Relaxed crystal structures

AgTa3O8 (Ibam), relaxed in r2SCAN:
{"group": "Ibam", "cell": {"a": 7.283, "b": 10.523, "c": 6.956}, "sites": [["Ag", "4a", 0, 0, 0.25], ["Ta", "4b", 0.5, 0, 0.25], ["Ta", "8j", 0.2412, 0.2672, 0], ["O", "8j", 0.0066, 0.8242, 0], ["O", "8j", 0.1199, 0.4342, 0], ["O", "16k", 0.1891, 0.3545, 0.2961]]}

BaTa6O16 (Cm), relaxed in r2SCAN:
{"group": "Cm", "cell": {"a": 15.105, "b": 10.273, "c": 3.896, "beta": 90.09}, "sites": [["Ba", "2a", -0.0003, 0, 0.0053], ["Ta", "2a", 0.194, 0, 0.5181], ["Ta", "2a", 0.4072, 0, 0.4718], ["Ta", "4b", 0.5845, 0.1851, 0.5294], ["Ta", "4b", 0.8332, 0.1856, 0.5036], ["O", "2a", 0.1859, 0, 0.0038], ["O", "2a", 0.4036, 0, -0.005], ["O", "2a", 0.5428, 0, 0.4958], ["O", "2a", 0.878, 0, 0.5013], ["O", "4b", 0.8509, 0.1764, 0.0009], ["O", "4b", 0.5811, 0.1911, 0.007], ["O", "4b", 0.2945, 0.1224, 0.4963], ["O", "4b", 0.0951, 0.127, 0.5006], ["O", "4b", 0.711, 0.1503, 0.5037], ["O", "4b", 0.4473, 0.1985, 0.4994]]}
